Relaxed surfaces of ThPbO4 (Pca21)

Miller indices refer to the conventional cell with roughly a = 5.7 Å, b = 10.6 Å, c = 5.5 Å. A slab's termination, or an adsorbate's site, needn't be the most stable one. Unless it was free, the lattice is the bulk crystal's, which may come from another functional.

A (120) slab (48 O, 12 Pb and 12 Th atoms), relaxed in r2SCAN+rVV10:
72
Lattice="5.52 0 0 0 15.525 0 0 0 25.8677" pbc="T T F"
O 2.127 0.526 7.668
O 5.482 4.653 7.862
O 0.549 12.061 7.949
O 2.942 8.756 8.072
O 4.926 1.369 8.203
O 0.055 8.865 8.198
Th 4.352 10.803 8.179
O 3.289 12.923 8.199
O 2.854 5.092 8.29
Th 4.293 6.991 8.294
Pb 3.775 14.956 8.278
Pb 4.01 3.257 8.424
Pb 1.148 0.921 9.578
O 2.26 2.754 9.552
O 5.411 14.574 9.591
Pb 1.238 4.728 9.677
O 0.544 6.713 9.695
Th 1.469 12.729 9.863
Th 1.549 8.855 9.961
O 2.888 10.813 10.001
O 0.074 10.822 10.192
O 2.672 14.957 10.164
O 5.064 3.428 10.303
O 3.317 7.263 10.284
O 0.517 0.883 11.589
O 2.211 4.715 11.577
O 0.006 8.677 11.873
O 2.849 12.836 11.929
O 0.092 12.981 11.966
Th 4.246 14.886 11.97
Pb 3.944 3.481 12.109
Th 4.253 10.985 12.108
O 3.287 1.496 12.248
O 4.969 5.441 12.333
Pb 3.955 7.276 12.311
O 2.75 9.163 12.27
O 2.209 6.874 13.534
O 5.51 3.152 13.597
Pb 1.195 5.038 13.556
O 0.527 10.818 13.62
Th 1.493 1.329 13.76
Pb 1.184 8.834 13.759
Th 1.486 12.953 13.898
O 2.852 14.858 13.902
O 0.089 15.003 13.939
O 2.766 3.638 13.995
O 4.971 7.599 14.29
O 3.277 11.431 14.279
O 0.557 5.051 15.584
O 2.304 8.887 15.564
O 2.834 1.492 15.676
O 5.432 12.882 15.704
O 0.128 1.501 15.867
Th 4.309 3.459 15.907
Th 4.229 15.111 16.005
O 3.304 5.601 16.173
Pb 3.998 7.586 16.19
O 5.02 9.56 16.315
Pb 3.908 11.393 16.29
O 2.651 13.265 16.277
Pb 1.25 9.057 17.444
Th 1.533 5.323 17.574
O 0.094 7.222 17.577
Pb 1.015 12.884 17.59
Th 1.592 1.511 17.689
O 2.815 3.449 17.67
O 2.166 10.945 17.665
O 0.529 14.916 17.669
O 0.182 3.558 17.796
O 3.309 0.253 17.918
O 2.722 7.661 18.006
O 4.887 11.788 18.2

A (010) slab (16 O, 4 Pb and 4 Th atoms), relaxed in r2SCAN+rVV10 with the first 12 atoms held:
24
Lattice="5.52 0 0 0 5.6447 0 0 0 24.9898" pbc="T T F"
Pb 3.949 0.334 10.35
Pb 1.189 2.488 10.35
O 5.509 1.098 11.637
O 2.749 1.724 11.637
O 0.527 3.821 11.797
O 3.287 4.646 11.797
Th 4.282 2.887 13.038
Th 1.522 5.58 13.038
O 2.877 1.328 14.378
O 0.117 1.494 14.378
O 2.877 4.151 14.439
O 0.117 4.316 14.439
Pb 3.713 2.969 7.858
Pb 0.953 5.498 7.858
O 2.445 1.157 8.997
O 5.205 1.666 8.997
O 2.083 3.915 9.035
O 4.843 4.552 9.035
Th 4.396 0.055 15.81
Th 1.636 2.767 15.81
O 1.159 0.464 16.638
O 3.919 2.358 16.638
O 3.41 3.665 17.08
O 0.65 4.802 17.08

A (111) slab (48 O, 12 Pb and 12 Th atoms), relaxed in r2SCAN+rVV10 with the first 27 atoms held:
72
Lattice="7.8951 0 0 3.8594 11.3644 0 0 0 26.3704" pbc="T T F"
Pb 7.391 7.056 11.158
O 2.974 2.561 11.522
O 5.839 8.41 11.511
O 7.04 2.577 11.652
Th 4.943 3.864 12.037
Th 8.983 3.833 12.122
O 4.828 10.758 12.183
O 6.846 5.276 12.258
O 3.14 7.986 12.656
Th 6.961 0.608 12.936
Th 3.106 0.577 13.02
O 3.041 4.816 13.039
O 8.918 10.598 13.076
O 7.857 7.495 13.276
O 4.992 1.932 13.393
O 1.162 1.836 13.481
Pb 4.983 8.915 13.453
Pb 9.409 8.752 13.891
O 8.417 4.331 14.349
Pb 7.001 5.848 14.421
O 5.157 7.071 14.421
O 11.242 9.92 14.445
O 6.399 10.113 14.386
O 5.365 4.439 14.519
Pb 3.531 5.685 14.859
O 7.009 1.191 15.223
O 9.875 7.04 15.212
O 6.928 3.912 7.874
O 3.037 3.856 7.957
O 4.947 0.872 8.468
Th 4.955 5.142 8.509
Th 8.912 5.077 8.458
O 10.675 9.567 8.54
O 2.889 6.439 8.578
O 7.017 9.454 8.851
O 1.067 0.647 9.087
O 6.948 6.223 9.216
Th 3.048 1.94 9.264
Th 6.942 1.88 9.294
O 3.696 9.04 9.469
Pb 8.84 10.291 9.596
O 8.9 3.266 9.713
O 5.041 3.263 9.772
Pb 5.481 10.176 10.12
O 4.48 5.743 10.643
Pb 2.943 7.248 10.64
O 3.382 0.038 10.743
O 6.402 0.151 10.691
O 9.217 5.748 10.736
O 9.004 8.445 10.774
O 3.152 1.23 15.367
Th 1.041 2.469 15.82
O 8.766 9.356 15.875
Th 5.123 2.456 15.965
O 2.978 3.946 15.997
O 7.284 6.444 16.463
O 5.03 9.254 16.571
Th 6.931 10.677 16.623
O 7.042 3.414 16.706
Th 10.935 10.597 16.705
O 1.099 0.461 17.034
O 5.102 0.428 17.124
O 4.127 6.133 17.094
Pb 9.066 7.603 17.268
Pb 5.616 7.483 17.363
O 10.508 8.832 18.046
Pb 3.023 4.433 18.147
O 1.387 3.107 18.247
O 4.731 3.381 18.231
O 7.22 8.53 18.206
O 9.352 5.828 18.42
Pb 7.446 4.315 18.624

A (010) slab (16 O, 4 Pb and 4 Th atoms), relaxed in r2SCAN+rVV10:
24
Lattice="5.52 0 0 0 5.6447 0 0 0 26.0319" pbc="T T F"
O 2.064 0.818 7.845
O 4.824 2.004 7.845
Pb 3.883 0.497 8.915
Pb 1.123 2.325 8.915
O 0.573 3.846 10.223
O 3.333 4.621 10.223
O 5.483 1.077 10.365
O 2.723 1.745 10.365
Th 4.361 2.88 11.62
Th 1.601 5.587 11.62
O 2.957 4.153 12.98
O 0.197 4.314 12.98
O 2.957 1.331 13.052
O 0.197 1.492 13.052
Th 4.361 0.058 14.412
Th 1.601 2.764 14.412
O 5.483 3.899 15.667
O 2.723 4.568 15.667
O 0.573 1.024 15.809
O 3.333 1.798 15.809
Pb 3.883 3.319 17.117
Pb 1.123 5.148 17.117
O 2.064 3.641 18.187
O 4.824 4.826 18.187

A (010) slab (32 O, 8 Pb and 8 Th atoms), relaxed in r2SCAN+rVV10 with the first 30 atoms held:
48
Lattice="5.52 0 0 0 5.6447 0 0 0 35.6469" pbc="T T F"
O 5.509 1.098 11.637
O 2.749 1.724 11.637
O 0.527 3.821 11.797
O 3.287 4.646 11.797
Th 4.282 2.887 13.038
Th 1.522 5.58 13.038
O 2.877 1.328 14.378
O 0.117 1.494 14.378
O 2.877 4.151 14.439
O 0.117 4.316 14.439
Th 4.282 0.064 15.779
Th 1.522 2.758 15.779
O 0.527 0.999 17.02
O 3.287 1.823 17.02
O 5.509 3.92 17.18
O 2.749 4.547 17.18
Pb 3.949 3.157 18.467
Pb 1.189 5.31 18.467
O 2.174 3.695 19.614
O 4.934 4.772 19.614
O 2.174 0.873 19.86
O 4.934 1.949 19.86
Pb 3.949 0.334 21.007
Pb 1.189 2.488 21.007
O 5.509 1.098 22.294
O 2.749 1.724 22.294
O 0.527 3.821 22.454
O 3.287 4.646 22.454
Th 4.282 2.887 23.695
Th 1.522 5.58 23.695
Pb 3.948 2.921 7.836
Pb 1.188 5.546 7.836
O 2.732 1.191 8.943
O 5.492 1.632 8.943
O 2.365 3.984 9.037
O 5.125 4.483 9.037
Pb 4.09 0.21 10.305
Pb 1.33 2.612 10.305
O 2.902 1.327 25.022
O 0.142 1.495 25.022
O 2.838 4.165 25.129
O 0.078 4.302 25.129
Th 4.386 0.055 26.476
Th 1.626 2.767 26.476
O 1.155 0.467 27.293
O 3.915 2.356 27.293
O 3.408 3.658 27.75
O 0.648 4.809 27.75
